Relaxed structures: amorphous Cu61N39

A learned potential made each cell by melting and quenching, and DFT then relaxed it at 0 K.

A cell of the glass, with its volume free (Cu61N39), relaxed in r2SCAN:
100
Lattice="10.8317 0 0 0 10.8317 0 0 0 10.8317" pbc="T T T"
N 9.723 0.231 0.045
Cu 3.699 5.768 0.332
Cu 9.745 4.091 0.529
N 2.192 7.038 0.492
Cu 10.28 9.372 0.705
N 2.264 10.819 0.705
Cu 9.237 6.67 0.767
Cu 2.478 8.935 0.76
Cu 4.468 2.917 0.944
N 3.117 4.153 1.031
Cu 8.14 10.728 1.017
Cu 1.197 3.894 1.278
Cu 5.387 10.584 1.52
N 10.327 7.811 1.673
N 4.218 8.953 1.679
N 5.64 1.722 1.833
Cu 7.201 2.626 1.899
Cu 0.92 6.58 1.861
N 8.671 3.672 2.012
Cu 1.307 0.758 2.121
Cu 9.976 2.393 2.385
Cu 4.382 7.376 2.618
N 7.277 10.184 2.605
Cu 3.373 4.863 2.729
Cu 8.171 5.243 2.741
N 1.444 5.026 2.756
Cu 4.189 1.395 2.94
Cu 7.415 8.435 3.126
Cu 8.971 0.02 3.265
N 10.685 0.913 3.33
Cu 10.212 8.584 3.342
Cu 3.543 9.632 3.391
N 2.649 0.591 3.587
N 7.651 6.715 3.648
Cu 6.231 0.15 3.901
N 4.06 6.086 3.995
Cu 0.7 5.75 4.267
Cu 5.946 6.299 4.281
Cu 1.164 10.458 4.393
N 10.268 7.094 4.532
Cu 3.066 7.534 4.666
Cu 10.177 1.814 4.865
N 10.46 9.555 4.958
N 2.686 9.296 5.133
Cu 2.787 1.289 5.332
Cu 4.156 4.811 5.326
Cu 8.634 6.577 5.285
N 5.283 0.712 5.369
N 6.905 6.271 5.945
Cu 4.973 2.402 5.985
N 0.879 4.906 5.953
Cu 4.506 9.969 5.992
Cu 9.385 10.511 6.11
Cu 10.493 8.08 6.15
Cu 2.036 3.547 6.307
N 9.836 2.636 6.459
Cu 6.616 0.328 6.639
Cu 9.967 4.517 6.658
N 4.948 4.064 6.826
Cu 6.747 4.638 6.885
N 9.69 6.449 6.926
N 2.431 1.857 7.047
Cu 2.666 8.569 6.983
Cu 0.574 1.891 7.171
Cu 0.908 6.333 7.218
Cu 6.176 7.487 7.163
N 4.57 8.503 7.216
N 8.296 0.475 7.361
Cu 8.351 2.369 7.591
N 8.391 4.287 7.692
N 0.986 8.188 7.733
Cu 3.612 4.847 7.861
Cu 0.248 9.848 7.992
Cu 5.585 3.286 8.482
N 2.359 6.041 8.512
N 0.093 0.766 8.621
Cu 3.353 2.221 8.556
Cu 8.864 6.15 8.601
Cu 4.951 9.763 8.572
N 7.268 7.235 8.685
Cu 4.028 7.291 8.668
Cu 9.094 0.256 9.079
N 7.159 2.425 9.081
Cu 1.546 4.618 9.376
Cu 7.317 8.9 9.371
Cu 1.524 7.495 9.551
Cu 6.196 1.037 9.842
Cu 7.859 3.916 9.826
Cu 1.295 0.114 9.94
N 4.639 2.282 9.917
N 7.547 10.585 10.017
Cu 6.618 6.253 10.239
N 4.89 6.841 10.319
N 4.981 10.523 10.33
N 0.491 3.572 10.409
N 8.423 5.571 10.399
N 0.959 9.049 10.448
Cu 3.522 0.915 10.616
Cu 10.606 1.874 10.592
Cu 5.027 8.649 10.718

A cell of the glass, with its volume free (Cu61N39), relaxed in r2SCAN:
100
Lattice="10.8341 0 0 0 10.8341 0 0 0 10.8341" pbc="T T T"
N 6.623 4.128 0.087
N 0.323 8.468 0.106
Cu 4.844 3.748 0.304
Cu 1.767 9.674 0.297
N 6.95 6.482 0.543
Cu 3.129 1.722 0.672
N 3.04 3.61 0.793
N 3.266 10.742 0.755
Cu 0.004 1.382 0.986
Cu 9.981 4.197 1.052
Cu 1.028 6.026 1.218
N 6.305 9.407 1.223
Cu 3.487 7.514 1.322
N 7.273 1.246 1.602
Cu 7.286 4.972 1.64
Cu 5.892 7.62 1.602
Cu 10.185 8.471 1.682
Cu 1.464 3.458 1.799
Cu 3.408 5.151 1.773
Cu 4.745 10.301 1.837
Cu 7.767 10.31 2.007
Cu 8.818 2.173 2.102
N 10.597 2.798 2.204
N 4.562 6.49 2.491
N 0.517 7.157 2.566
N 7.567 3.444 2.762
N 8.767 8.961 2.803
Cu 6.203 2.113 2.886
Cu 9.888 6.182 2.925
N 8.11 5.889 3.053
N 5.046 0.663 3.277
Cu 0.67 1.625 3.419
Cu 5.143 4.92 3.396
Cu 9.639 10.363 3.613
Cu 7.746 7.66 3.704
Cu 1.735 7.753 3.739
N 2.346 0.902 3.894
Cu 3.773 2.02 3.913
N 5.231 3.24 4.184
Cu 4.834 7.32 4.238
Cu 2.896 10.013 4.169
Cu 8.16 4.42 4.264
N 3.302 8.276 4.569
N 10.689 0.503 4.801
Cu 5.659 0.182 4.936
N 6.533 7.025 4.93
Cu 0.42 9.597 5.266
Cu 6.562 2.572 5.373
Cu 10.288 6.47 5.483
N 0.783 7.781 5.529
Cu 1.767 1.065 5.638
Cu 4.344 3.697 5.738
N 8.869 5.324 5.727
Cu 6.37 8.67 5.742
Cu 9.275 1.196 5.774
Cu 2.62 7.773 6.268
Cu 7.407 6.285 6.439
N 6.348 10.384 6.533
N 7.819 1.983 6.554
Cu 8.55 3.716 6.591
Cu 8.183 9.976 6.788
N 4.305 7.884 7.185
N 1.208 1.308 7.366
N 3.99 4.322 7.398
Cu 2.689 2.68 7.528
Cu 0.282 8.085 7.48
Cu 10.681 10.746 7.524
Cu 4.991 6.09 7.591
N 9.624 9.188 7.648
Cu 2.541 5.427 7.683
Cu 6.762 1.035 7.82
Cu 10.723 2.575 7.759
Cu 5.152 9.443 7.833
N 1.821 7.115 7.991
N 6.789 6.614 8.14
N 1.249 4.066 8.209
Cu 8.135 7.995 8.197
Cu 5.377 3.485 8.276
N 9.389 3.764 8.27
Cu 3.416 7.987 8.825
N 6.746 2.481 9.02
N 5.727 10.725 9.126
Cu 1.287 0.856 9.178
Cu 10.623 4.837 9.212
Cu 4.469 1.313 9.291
N 2.769 2.032 9.556
Cu 8.07 3.779 9.61
Cu 6.374 5.641 9.701
Cu 1.133 7.244 9.77
Cu 2.124 3.808 9.928
N 8.403 8.663 9.977
Cu 9.945 9.713 10.094
Cu 4.279 9.827 10.181
N 1.206 5.403 10.341
Cu 6.902 9.704 10.274
N 9.227 5.112 10.466
Cu 8.606 6.885 10.515
N 0.445 0.109 10.64
N 3.067 8.368 10.606
Cu 6.765 1.967 10.816

A cell of the glass, with its volume free (Cu61N39), relaxed in r2SCAN:
100
Lattice="11.0288 0 0 0 11.0288 0 0 0 11.0288" pbc="T T T"
N 1.954 7.94 0.177
Cu 2.901 2.884 0.472
N 1.556 1.536 0.727
N 5.501 8.973 0.694
N 8.044 7.206 0.837
Cu 3.688 8.586 0.826
Cu 6.504 10.536 0.919
N 7.828 4.128 1.014
N 5.309 5.6 0.968
Cu 6.017 3.799 1.147
Cu 6.119 7.241 1.063
N 6.987 1.277 1.189
N 0.2 10.342 1.302
Cu 8.539 2.294 1.434
Cu 10.894 1.235 1.514
Cu 9.678 6.713 1.533
Cu 8.504 9.022 1.64
Cu 2.108 0.031 1.699
Cu 5.193 1.423 1.681
N 4.269 3.209 1.656
N 0.446 6.239 1.799
N 10.196 2.825 1.885
Cu 10.818 4.486 1.922
Cu 1.551 7.915 2.1
Cu 4.306 5.092 2.415
N 2.923 9.434 2.398
N 3.609 0.921 2.515
Cu 8.317 4.511 2.717
Cu 1.792 5.448 2.841
Cu 10.697 9.337 2.913
Cu 4.37 10.393 3.224
Cu 3.558 2.648 3.379
N 8.821 9.118 3.491
Cu 7.095 9.922 3.616
N 3.137 4.554 3.767
N 1.015 8.39 3.886
Cu 2.883 8.608 4.175
N 8.784 4.446 4.45
N 5.701 10.89 4.459
Cu 8.12 7.825 4.613
Cu 9.302 10.518 4.613
Cu 3.673 6.094 4.673
Cu 1.027 6.783 4.808
Cu 8.962 2.693 5.004
Cu 10.458 4.73 5.037
Cu 7.251 0.826 5.117
Cu 5.087 9.284 5.215
N 3.564 2.318 5.283
Cu 2.464 3.85 5.531
N 4.082 7.729 5.478
N 9.139 0.972 5.628
N 6.985 2.711 5.553
Cu 5.834 6.99 5.638
Cu 7.437 4.679 5.717
N 1.094 5.068 5.667
Cu 4.662 0.693 5.828
Cu 5.024 3.387 5.888
N 7.626 6.618 5.971
Cu 9.459 6.715 6.318
N 0.153 7.248 6.481
Cu 2.524 1.669 6.697
N 6.151 4.41 7.052
Cu 3.748 7.438 7.314
Cu 9.028 0.544 7.401
Cu 0.753 5.631 7.39
Cu 6.769 2.563 7.467
N 4.218 0.795 7.678
Cu 7.312 7.564 7.659
Cu 0.926 8.287 7.699
N 7.111 0.675 7.754
Cu 4.667 5.236 7.781
Cu 5.631 10.425 7.839
N 1.608 1.031 8.161
N 4.116 9.127 8.293
Cu 2.879 10.626 8.294
Cu 0.155 10.968 8.605
N 6.771 9.035 8.734
Cu 4.441 2.37 8.789
N 3.533 6.261 8.83
Cu 6.918 4.75 8.872
N 1.441 9.529 8.897
Cu 9.834 6.075 9.043
N 7.995 6.334 9.121
N 9.506 0.313 9.166
N 6.18 3.002 9.188
N 0.599 5.696 9.231
Cu 2.281 4.806 9.263
Cu 7.635 10.826 9.385
Cu 2.895 8.157 9.554
N 2.992 3.149 9.652
Cu 1.736 1.707 9.88
Cu 5.186 8.915 9.87
Cu 7.815 8.09 10.129
Cu 4.511 5.881 10.369
Cu 6.741 1.955 10.537
Cu 1.027 9.622 10.743
Cu 8.116 5.454 10.802
Cu 9.867 10.632 10.882
Cu 0.8 6.318 10.952
N 8.087 9.834 11.013

A cell of the glass, with its volume free (Cu61N39), relaxed in r2SCAN:
100
Lattice="11.0114 0 0 0 11.0114 0 0 0 11.0114" pbc="T T T"
N 3.269 0.291 0.013
Cu 6.842 2.464 0.003
N 9.278 7.509 0.003
N 0.512 1.663 0.324
Cu 5.642 5.29 0.408
Cu 7.451 7.635 0.427
N 9.582 10.284 0.47
N 6.077 8.966 0.644
Cu 2.113 9.858 0.567
Cu 4.655 10.201 0.595
Cu 2.403 1.86 0.657
Cu 9.902 6.047 0.908
Cu 10.413 8.599 0.898
N 2.312 3.624 1.246
N 7.633 2.667 1.622
N 0.994 9.022 1.776
Cu 9.128 3.726 1.879
N 5.176 4.362 1.93
Cu 5.088 8.005 1.852
Cu 6.966 9.941 1.885
Cu 0.811 4.37 2.027
Cu 10.933 1.941 2.074
Cu 9.154 10.753 2.211
Cu 3.624 3.612 2.575
N 10.189 5.124 2.571
Cu 2.488 8.331 2.58
Cu 6.719 3.855 2.851
Cu 4.719 5.832 2.928
N 10.623 0.46 3.123
Cu 8.163 1.86 3.255
N 4.037 7.512 3.292
Cu 0.841 10.049 3.323
N 7.585 10.958 3.299
Cu 5.701 0.331 3.514
Cu 8.657 5.008 3.986
Cu 0.048 5.722 4.131
N 2.902 3.29 4.214
Cu 4.437 9.122 4.221
Cu 3.634 1.645 4.289
Cu 2.74 6.792 4.423
N 4.148 10.958 4.608
N 6.963 4.409 4.653
Cu 7.103 9.723 4.694
Cu 10.731 1.011 4.938
N 8.999 2.1 4.976
N 0.935 10.422 5.216
Cu 3.604 4.561 5.322
N 1.138 6.66 5.348
Cu 1.04 8.544 5.324
Cu 1.631 2.77 5.381
Cu 7.174 2.816 5.621
N 9.709 5.267 5.585
N 5.853 8.677 5.703
Cu 10.159 3.49 5.866
Cu 2.741 10.596 5.918
Cu 5.346 0.547 5.959
Cu 8.432 0.618 6.006
Cu 5.004 7.071 6.121
N 8.34 9.807 6.218
Cu 6.046 4.853 6.267
Cu 10.201 9.915 6.263
N 0.348 2.149 6.504
Cu 10.516 6.789 6.515
N 6.774 1.377 6.735
Cu 2.278 6.083 6.718
N 4.205 5.517 6.799
Cu 8.403 5.33 6.975
Cu 4.469 9.355 7.047
N 0.083 8.492 7.066
Cu 7.05 9.009 7.289
Cu 10.223 1.255 7.649
N 2.775 9.8 7.612
Cu 0.792 3.114 8.019
N 6.905 4.932 8.057
N 9.623 6.385 8.151
N 5.524 8.333 8.234
Cu 1.375 8.472 8.437
Cu 7.216 1.647 8.517
N 1.654 6.527 8.455
Cu 6.184 6.632 8.614
Cu 3.404 5.798 8.73
N 8.887 1.011 8.781
Cu 5.457 4.103 8.979
N 7.804 9.257 9.044
Cu 0.075 5.516 9.094
Cu 8.93 7.772 9.143
Cu 2.807 10.644 9.245
N 5.817 2.349 9.49
Cu 8.197 4.931 9.502
N 1.039 3.96 9.596
Cu 6.026 9.107 9.811
N 1.216 9.765 9.826
Cu 8.731 10.612 9.864
Cu 4.513 1.322 10.148
N 4.276 4.946 10.156
N 9.791 4.818 10.436
N 6.913 6.132 10.393
Cu 2.592 4.33 10.52
Cu 0.065 0.022 10.578
Cu 10.72 3.243 10.828

A cell of the glass, with its volume free (Cu61N39), relaxed in r2SCAN:
100
Lattice="10.9248 0 0 0 10.9248 0 0 0 10.9248" pbc="T T T"
N 10.358 7.236 0.108
N 5.069 2.535 0.21
N 4.001 9.355 0.337
Cu 5.753 0.837 0.567
Cu 2.099 9.284 0.601
N 2.049 7.346 0.738
Cu 3.407 1.867 0.843
N 8.986 0.84 0.875
Cu 9.71 5.811 0.986
N 0.375 9.723 0.961
N 6.565 10.162 1.035
Cu 10.847 0.699 1.19
N 1.559 1.705 1.169
Cu 9.049 2.742 1.207
Cu 10.416 8.213 1.733
Cu 5.431 3.161 1.92
Cu 1.778 3.35 2.006
N 9.191 4.405 1.963
Cu 3.925 9.999 2.095
Cu 7.756 0.961 2.306
Cu 2.18 6.522 2.366
Cu 2.055 0.619 2.715
Cu 6.814 9.563 2.746
Cu 7.564 4.318 2.762
N 2.536 4.774 2.868
Cu 10.063 3.751 3.414
N 5.973 3.847 3.567
Cu 4.202 4.468 3.566
N 10.007 7.925 3.579
N 6.66 1.07 3.795
N 3.315 10.526 3.844
Cu 4.954 0.432 3.893
Cu 10.852 9.521 3.87
N 0.651 0.249 3.985
Cu 2.695 8.742 3.959
N 1.865 7.144 4.082
Cu 1.388 4.264 4.223
N 7.523 9.338 4.403
Cu 0.242 1.873 4.598
Cu 8.474 7.674 4.659
Cu 6.821 2.607 4.792
Cu 6.217 5.314 4.824
Cu 0.156 7.068 4.919
Cu 7.763 0.212 5.057
N 10.845 3.622 5.163
N 4.155 5.386 5.256
Cu 2.061 10.75 5.309
N 6.803 6.976 5.488
Cu 2.429 6.081 5.625
Cu 9.177 4.434 5.681
N 9.499 6.335 5.821
Cu 6.433 8.783 5.858
Cu 4.717 7.059 5.985
N 7.457 3.774 6.123
N 8.671 0.287 6.664
Cu 8.174 2.107 6.733
Cu 0.786 3.123 6.741
Cu 4.147 4.424 6.835
N 1.126 6.948 6.756
Cu 0.92 8.793 6.794
N 0.959 10.605 6.813
Cu 7.882 6.678 7.008
N 4.218 8.488 7.119
Cu 10.448 0.728 7.238
N 6.194 10.109 7.163
Cu 4.236 10.395 7.294
Cu 10.476 6.183 7.576
Cu 6.725 4.366 7.68
Cu 2.778 7.409 7.723
Cu 1.923 0.982 7.811
N 9.503 2.165 8.103
Cu 7.85 10.307 8.096
Cu 5.706 8.637 8.318
N 3.679 0.834 8.392
N 1.314 2.784 8.517
N 3.916 3.897 8.581
N 8.788 6.505 8.651
Cu 10.44 3.626 8.823
Cu 2.142 4.499 8.852
N 0.399 5.283 9.039
Cu 4.588 5.51 9.321
N 2.75 6.291 9.295
N 9.267 10.652 9.301
Cu 4.308 2.237 9.4
N 6.376 4.863 9.421
Cu 6.993 6.703 9.387
N 7.386 8.902 9.539
Cu 8.733 4.965 9.716
N 5.257 7.368 9.696
Cu 9.07 1.535 9.813
Cu 9.095 7.979 9.881
Cu 3.827 10.708 9.946
Cu 10.681 9.906 10.165
Cu 1.337 2.153 10.275
Cu 1.037 6.529 10.318
N 8.564 3.263 10.375
Cu 6.682 3.296 10.534
Cu 3.598 7.479 10.635
Cu 5.829 8.848 10.835
Cu 8.051 10.348 10.766

A cell of the glass, with its volume free (Cu61N39), relaxed in r2SCAN:
100
Lattice="10.8373 0 0 0 10.8373 0 0 0 10.8373" pbc="T T T"
N 0.39 5.984 0.056
Cu 3.08 10.091 0.117
N 5.966 3.794 0.182
Cu 5.423 -0.001 0.345
N 5.479 6.466 0.396
N 3.154 3.329 0.469
Cu 4.46 4.876 0.479
Cu 1.745 7.215 0.705
N 0.296 8.46 0.66
N 3.176 8.403 0.858
N 9.934 0.735 1.003
Cu 0.46 10.313 1.095
Cu 7.451 3.989 1.185
Cu 10.153 5.071 1.226
Cu 2.859 1.538 1.277
N 2.884 5.725 1.279
Cu 7.033 6.588 1.407
N 6.716 9.992 1.442
Cu 8.271 0.148 1.555
Cu 9.478 2.324 1.707
N 2.152 10.692 1.806
Cu 4.502 6.975 1.956
Cu 10.035 7.748 1.985
N 9.005 3.998 2.134
Cu 2.778 4.092 2.323
Cu 3.219 9.292 2.634
N 8.326 7.054 2.677
Cu 5.946 0.09 2.901
Cu 7.348 8.683 2.858
N 2.704 2.307 3.004
Cu 7.972 5.174 3.27
N 3.729 7.612 3.534
Cu 1.917 6.596 3.556
N 0.361 7.618 3.611
Cu 1.475 10.815 3.564
Cu 4.23 1.688 3.84
N 4.242 10.405 3.864
Cu 9.633 6.647 4.031
N 2.713 4.901 4.069
Cu 1.311 2.433 4.175
Cu 5.158 8.597 4.267
N 5.923 1.133 4.546
N 6.939 9.041 4.822
N 7.6 4.418 4.906
Cu 1.025 4.832 4.853
Cu 0.362 8.916 4.932
Cu 6.647 2.827 4.971
Cu 4.052 4.007 4.982
Cu 7.521 0.173 5.079
Cu 10.281 1.07 5.233
Cu 3.735 6.709 5.197
N 8.534 2.023 5.322
Cu 9.338 3.808 5.299
N 0.853 10.665 5.27
N 10.228 5.538 5.359
N 0.26 3.076 5.548
Cu 8.625 8.639 5.534
Cu 4.808 0.039 5.694
N 9.1 10.722 6.16
Cu 7.362 5.511 6.336
N 5.173 3.438 6.351
Cu 6.426 7.931 6.359
N 10.185 8.292 6.481
Cu 2.02 0.197 6.631
N 3.583 10.06 6.868
Cu 4.986 5.237 7.014
Cu 10.003 6.439 6.952
Cu 3.615 2.641 7.061
N 3.575 6.495 7.063
Cu 3.803 8.294 7.134
Cu 8.653 1.502 7.187
Cu 0.944 3.405 7.265
N 5.579 0.45 7.402
Cu 6.191 2.226 7.506
N 6.443 6.479 7.605
Cu 9.593 9.694 7.722
N 2.18 1.719 7.858
N 7.846 3.007 8.038
Cu 2.616 5.292 8.006
Cu 6.016 9.7 8.211
Cu 0.469 1.155 8.307
Cu 8.622 4.664 8.279
Cu 3.878 0.17 8.461
N 9.606 0.609 8.558
N 9.416 6.347 8.725
Cu 7.873 7.566 8.69
N 1.586 4.063 8.916
Cu 0.084 5.2 9.046
Cu 5.862 6.444 9.385
N 6.279 8.462 9.534
N 9.127 8.897 9.47
Cu 2.611 2.477 9.603
Cu 6.982 3.357 9.589
Cu 10.223 7.488 10.127
Cu 9.564 10.697 10.241
N 3.863 0.857 10.25
Cu 4.719 8.286 10.644
Cu 4.954 2.325 10.671
Cu 7.614 9.248 10.715
Cu 1.871 4.719 10.764
